Relaxed structures from a DFT study of an O vacancy near the interface of HfSiO4 on Si(001)

They can include metastable forms and reference structures, such as a clean host or a free molecule. Learned potentials proposed many of the starting structures, and made any amorphous part.

A periodic cell (H8Hf38O175Si246), relaxed in HSE06:
467
Lattice="10.8885 10.8885 0 -10.8885 10.8885 0 -1.2979 0.0441 32.6726" pbc="T T T"
O 1.193 3.926 0.097
O 3.599 6.814 0.087
O 9.257 12.317 0.136
O 1.189 14.829 0.091
O 3.596 17.712 0.089
O -1.646 12.315 0.162
Si 4.827 5.767 0.439
Si 4.825 16.661 0.415
Si 0.252 5.221 0.469
Si -5.253 10.265 0.479
Si 5.624 10.25 0.45
Si 0.238 16.115 0.468
Si -3.463 8.665 0.647
Si 7.423 8.659 0.635
Si -2.787 13.387 0.64
Si 8.116 13.393 0.614
Si 2.555 7.923 0.728
Si -0.543 11.237 0.715
Si 10.36 11.242 0.698
Si 2.545 18.817 0.716
Si 2.273 2.872 0.757
Si 2.269 13.775 0.754
Si -1.562 4.182 1.732
Si -1.568 15.073 1.735
Si -4.443 6.872 1.786
Si 6.447 6.875 1.796
Si -4.396 12.133 1.791
Si 6.493 12.135 1.753
Si 3.845 4.142 1.899
Si -7.049 9.527 1.856
Si 3.846 9.526 1.858
Si -1.704 9.576 1.904
Si 9.186 9.58 1.882
Si 3.847 15.04 1.889
Si 1.037 1.415 2.066
Si 1.107 6.727 2.064
Si 1.038 12.307 2.059
Si 1.102 17.622 2.058
Si -3.003 5.491 3.087
Si 5.196 13.576 3.142
Si -3.004 16.381 3.095
Si -0.329 8.175 3.229
Si -8.421 10.881 3.239
Si 2.469 10.884 3.234
Si -5.696 13.576 3.163
Si -0.334 19.069 3.222
Si -0.314 2.854 3.298
Si -5.767 8.147 3.279
Si 5.125 8.152 3.285
Si -3.03 10.919 3.301
Si 7.856 10.924 3.277
Si -0.315 13.742 3.297
Si 2.51 5.424 3.384
Si 2.509 16.319 3.375
Si -4.325 14.978 4.501
Si 6.562 14.975 4.491
Si -1.699 6.818 4.563
Si -4.392 9.53 4.621
Si 1.082 9.526 4.572
Si 6.502 9.538 4.615
Si -7.082 12.273 4.58
Si -1.663 12.32 4.612
Si 3.811 12.276 4.569
Si 9.221 12.319 4.604
Si -1.697 17.711 4.563
Si 1.078 20.413 4.572
Si 1.082 4.106 4.687
Si 3.822 6.826 4.697
Si 1.083 14.998 4.68
Si 3.82 17.714 4.695
Si -0.272 10.922 5.92
Si 10.611 10.922 5.917
Si -5.67 16.318 5.944
Si 5.217 16.315 5.939
Si 2.444 2.711 5.983
Si -0.314 5.494 5.96
Si -3.025 8.168 5.964
Si 2.423 8.198 5.986
Si 7.865 8.173 5.962
Si -5.744 10.913 5.962
Si 5.147 10.916 5.956
Si 2.447 13.601 5.975
Si -3.013 13.663 5.96
Si 7.873 13.662 5.955
Si -0.311 16.384 5.957
Si 2.421 19.085 5.986
Si -1.65 4.118 7.329
Si -4.359 6.798 7.34
Si 1.052 6.84 7.319
Si -7.103 9.561 7.338
Si -1.637 9.553 7.276
Si 3.789 9.564 7.336
Si 9.251 9.554 7.277
Si -9.815 12.245 7.332
Si 1.079 12.247 7.33
Si -4.373 12.282 7.299
Si 6.515 12.284 7.298
Si -7.066 14.983 7.297
Si -1.647 15.009 7.329
Si 3.823 14.982 7.294
Si -4.357 17.691 7.341
Si 1.051 17.728 7.319
Si 2.442 5.468 8.635
Si -3.005 10.906 8.635
Si 7.882 10.906 8.635
Si 2.442 16.355 8.634
Si -0.287 2.741 8.678
Si -2.998 5.459 8.716
Si -5.737 8.178 8.682
Si -0.293 8.207 8.667
Si 5.153 8.181 8.682
Si -8.459 10.906 8.713
Si 2.433 10.908 8.712
Si -5.718 13.637 8.668
Si -0.284 13.63 8.677
Si 5.169 13.637 8.667
Si -2.996 16.35 8.716
Si -0.294 19.094 8.666
Si -1.674 1.372 10.016
Si 1.105 4.112 10.009
Si -7.117 6.817 10.031
Si 3.772 6.819 10.031
Si -1.636 6.853 10.038
Si -4.348 9.548 10.021
Si 6.54 9.549 10.023
Si -7.067 12.289 10.025
Si -1.672 12.262 10.015
Si 3.821 12.289 10.028
Si 1.105 15 10.011
Si -1.636 17.741 10.04
Si -4.379 4.093 10.058
Si -9.826 9.529 10.053
Si 1.065 9.531 10.052
Si -4.377 14.983 10.058
Si -3.039 2.7 11.41
Si -5.749 5.472 11.397
Si -0.253 5.487 11.356
Si -8.467 8.166 11.421
Si -3.004 8.192 11.413
Si 2.424 8.169 11.422
Si -11.208 10.897 11.369
Si -5.705 10.924 11.371
Si -0.318 10.899 11.37
Si 5.183 10.924 11.374
Si -3.037 13.59 11.41
Si -8.397 13.67 11.377
Si 2.489 13.67 11.38
Si -5.747 16.363 11.397
Si -0.253 16.374 11.359
Si -3.004 19.08 11.414
Si -1.642 4.117 12.645
Si -9.787 12.27 12.62
Si 1.098 12.271 12.627
Si -7.057 9.557 12.703
Si 3.832 9.559 12.708
Si -1.641 15.006 12.651
Si -4.396 6.833 12.751
Si 1.071 6.802 12.805
Si -1.659 9.562 12.787
Si -4.402 12.244 12.83
Si 6.485 12.242 12.832
Si -7.057 15.012 12.813
Si 3.829 15.011 12.815
Si -4.395 17.722 12.754
Si 1.07 17.69 12.808
Si -1.66 20.449 12.788
Si -0.234 2.759 13.914
Si -0.238 13.647 13.926
Si -3.033 5.403 14.025
Si -8.443 10.933 13.989
Si 2.445 10.934 13.994
Si -3.032 16.294 14.031
Si -5.721 8.246 14.128
Si -0.32 8.173 14.141
Si 5.17 8.247 14.132
Si -0.32 19.062 14.145
Si 2.471 5.478 14.19
Si -3.047 10.864 14.198
Si 7.842 10.861 14.2
Si -5.733 13.637 14.227
Si 5.153 13.635 14.228
Si 2.47 16.365 14.192
Si -1.582 1.448 15.271
Si -1.589 12.336 15.285
Si 1.056 4.041 15.396
Si -1.799 6.826 15.409
Si -9.735 9.56 15.372
Si 1.151 9.558 15.373
Si 1.057 14.93 15.405
Si -1.798 17.718 15.417
Si -7.031 6.877 15.532
Si 3.859 6.877 15.533
Si -7.218 12.276 15.488
Si 3.67 12.277 15.496
Si -4.279 4.074 15.553
Si -4.279 14.964 15.558
Si -4.369 9.49 15.671
Si 6.522 9.489 15.68
Si -0.498 5.305 16.562
Si -11.021 11.079 16.563
Si -0.135 11.074 16.569
Si -0.496 16.198 16.569
Si -5.261 5.876 16.687
Si -5.261 16.766 16.693
Si -2.527 2.967 16.783
Si -8.152 8.534 16.81
Si 2.736 8.533 16.81
Si -5.996 10.793 16.814
Si 4.893 10.792 16.819
Si -2.53 13.861 16.799
Si -3.559 7.542 16.869
Si -8.884 13.328 16.862
Si 2.001 13.327 16.873
Si -3.556 18.429 16.887
O -1.521 4.2 17.218
O -1.522 15.095 17.221
O 0.898 12.146 17.315
O -9.988 12.152 17.312
O 3.837 9.65 17.51
O -7.05 9.652 17.508
H -0.897 10.329 17.6
H -0.899 21.223 17.592
O 0.308 6.184 17.66
O 0.303 17.072 17.675
O -2.683 2.06 18.098
H -5.642 5.513 18.074
O -5.536 11.703 18.104
O 5.348 11.696 18.114
O -2.682 12.979 18.131
H -5.647 16.397 18.077
O -8.817 8.212 18.268
O 2.073 8.212 18.27
O -8.536 13.856 18.348
O 2.336 13.852 18.364
O -3.248 7.532 18.48
O -3.244 18.416 18.498
Hf 0.586 7.169 19.294
Hf 0.59 18.062 19.304
O -7.73 11.544 19.622
O 3.151 11.54 19.63
Si -6.1 11.897 19.602
Si 4.782 11.893 19.611
O -0.973 8.563 19.763
O -11.216 11.339 19.827
O -0.333 11.351 19.838
O -0.971 19.45 19.779
Hf -7.689 9.428 19.896
Hf 3.19 9.425 19.894
Hf -2.056 1.726 19.954
O -1.073 5.887 20.004
Hf -2.056 12.638 19.985
Hf -9.357 13.007 19.989
Hf 1.52 12.996 20.005
O -1.064 16.781 20.04
O -0.113 3.262 20.149
O -6.733 7.743 20.056
O 4.15 7.744 20.074
O -5.796 13.348 20.219
O 5.083 13.347 20.219
O -0.112 14.156 20.192
O 1.954 6.262 20.304
Hf -2.644 7.29 20.348
O -9.616 9.227 20.323
O 1.264 9.233 20.322
O -3.38 11.295 20.313
O 7.497 11.288 20.31
O -6.54 15.951 20.258
O 4.338 15.954 20.267
O 1.955 17.156 20.319
O -2.556 3.644 20.448
Hf -2.642 18.181 20.373
Si -0.237 9.85 20.497
O -5.684 10.546 20.468
O 5.195 10.548 20.486
O -2.545 14.551 20.519
Si -0.226 20.738 20.502
Si -1.168 4.392 20.719
Si 3.518 6.384 20.725
Si 3.521 17.286 20.733
Si -1.151 15.297 20.774
Si -6.629 14.522 21.011
Si 4.247 14.521 21.006
O -8.173 14.085 21.082
O 2.709 14.072 21.097
O -3.296 8.985 21.252
O 7.585 8.989 21.273
Si -4.265 10.363 21.434
Si 6.619 10.369 21.448
O -3.835 6.232 21.659
O -3.827 17.121 21.683
O -9.498 11.848 21.88
O 1.37 11.837 21.896
O -1.556 1.657 22.103
O -7.718 9.776 22.057
O 3.156 9.762 22.061
O -0.631 9.904 22.056
O -1.569 12.546 22.144
O -0.607 20.8 22.064
O -0.919 4.736 22.29
O -7.266 6.64 22.305
O 3.613 6.603 22.302
O -1.593 7.358 22.337
O -0.873 15.66 22.34
O -1.603 18.266 22.365
O -5.967 14.776 22.5
O 4.907 14.766 22.498
O -5.145 9.242 22.597
O 5.733 9.248 22.619
Si -8.215 11.205 22.707
Si 2.643 11.18 22.725
O -3.975 11.439 22.66
O 6.922 11.454 22.665
O 3.803 12.24 22.937
O -7.052 12.266 22.884
Si 8.027 12.556 23.123
Si -1.224 6.037 23.214
Hf -3.542 7.99 23.173
Si -2.885 12.537 23.153
Hf -3.549 18.897 23.2
Hf -4.326 5.03 23.327
Hf 4.125 8.199 23.341
Hf -11.063 11.291 23.311
Hf -0.208 11.264 23.327
Si -1.212 16.962 23.257
O -3.536 3.111 23.365
Hf -6.736 8.223 23.364
O -3.587 13.964 23.412
Hf -4.328 15.931 23.353
O -5.146 6.964 23.899
O 5.734 6.955 23.904
O -2.633 5.897 24.046
O 2.081 7.987 24.044
O -8.763 8.033 24.08
O -9.024 10.944 24.104
O 1.819 10.892 24.105
O -2.628 16.783 24.07
O 0.044 6.187 24.178
Hf -6.282 13.547 24.197
Hf 4.54 13.58 24.197
O 0.033 17.183 24.243
O 8.919 11.888 24.349
O -2.008 11.848 24.377
O -3.05 9.09 24.668
O 7.873 9.133 24.663
Si 1.34 6.809 24.891
Si 1.365 17.759 24.936
O -0.265 10.001 24.958
O -5.277 12.094 25.006
O 5.645 12.216 25.019
O -0.21 20.936 24.954
O -5.275 4.384 25.156
O 2.436 5.654 25.218
O 3.95 9.226 25.176
O -6.88 9.325 25.183
O -5.258 15.218 25.193
O 2.42 16.56 25.231
O -7.865 13.994 25.303
O 2.975 14.013 25.315
Hf 1.712 9.431 25.738
Hf -9.084 9.504 25.751
Hf -2.062 10.27 25.817
Hf 8.881 10.323 25.798
Si 2.527 4.365 26.191
O 0.955 7.665 26.208
Si 2.498 15.274 26.209
O 1.069 18.626 26.27
Si -5.136 11.759 26.57
Si 5.9 12 26.575
Si 4.498 9.292 26.701
Si -6.224 9.64 26.664
O 1.07 4.25 26.915
O 7.434 11.569 26.899
O 1.043 15.154 26.931
O -1.081 1.183 26.975
O -3.578 11.391 26.96
O -1.16 12.035 26.985
O 5.594 8.165 27.076
O -5.188 8.471 27.143
O 5.054 10.745 27.084
Hf -5.182 4.443 27.203
O 1.111 10.625 27.212
Hf -5.214 15.146 27.239
O -9.803 10.548 27.282
O -5.367 13.205 27.28
O 5.635 13.398 27.304
O -1.923 9.144 27.445
O -7.31 15.452 27.443
O 3.566 15.469 27.443
O -1.932 20.071 27.416
O 3.121 9.154 27.524
O -7.587 9.505 27.529
O -3.267 4.733 27.733
Si 0.128 11.654 27.839
O -3.306 15.499 27.752
Si -10.72 11.66 27.856
O -9.743 12.885 28.366
O 1.072 12.888 28.395
O -5.77 6.224 28.503
Si 5.753 7.632 28.621
Si -5.146 7.731 28.609
Hf -2.569 11.922 28.679
Hf 8.368 11.999 28.672
O -5.725 17.006 28.651
Hf 0.598 4.089 28.76
Hf 0.561 14.971 28.773
O -1.322 3.22 28.869
Si -2.45 8.855 28.934
O -1.338 14.071 28.904
Si -2.457 19.789 28.905
Si -2.239 4.611 28.973
O -0.915 5.613 29.05
O -3.567 7.67 29.024
Si -2.274 15.441 28.995
O -3.551 18.583 28.995
O 3.5 11.732 29.057
O -7.277 11.778 29.063
O -0.971 16.476 29.057
O -0.655 11.182 29.208
O -11.523 11.251 29.235
O -3.091 10.221 29.509
O 7.81 10.279 29.464
Si -8.55 12.583 29.535
O -5.656 14.662 29.537
O 5.274 14.791 29.532
O 1.619 5.707 29.629
O -6.07 8.539 29.64
O 4.847 8.538 29.586
Si 2.269 12.58 29.56
O 1.578 16.601 29.628
Hf 3.67 5.044 29.703
Hf -7.569 9.826 29.719
Hf 3.318 9.783 29.683
Hf 3.65 15.96 29.66
O -3.751 12.938 29.796
O 7.148 12.999 29.769
O -1.122 19.404 29.825
O -1.12 8.483 29.854
O -9.29 8.773 29.909
O 1.583 8.778 29.926
O -8.501 14.188 29.878
O 2.384 14.197 29.853
O -3.146 4.571 30.325
O -3.192 15.413 30.34
Si -4.335 3.442 30.421
Hf 0.174 7.008 30.402
Si -4.366 14.265 30.441
Hf 0.135 17.893 30.39
O -9.262 11.49 30.52
O 1.544 11.55 30.592
Hf -10.715 10.086 30.724
Hf 0.158 10.092 30.751
O 3.966 5.375 31.594
O -7.025 10.313 31.603
O 3.835 10.268 31.576
O 3.942 16.287 31.557
O -0.928 6.083 31.733
O -0.964 16.978 31.73
H -4.332 8.324 31.948
H 6.55 8.301 31.94
O -4.793 14.061 31.974
O 6.127 14.101 31.954
O 0.402 19.297 32.041
O 0.41 8.418 32.063
O -11.883 10.793 32.083
O -1.043 10.779 32.085
H -9.242 13.092 32.32
H 1.652 13.117 32.32
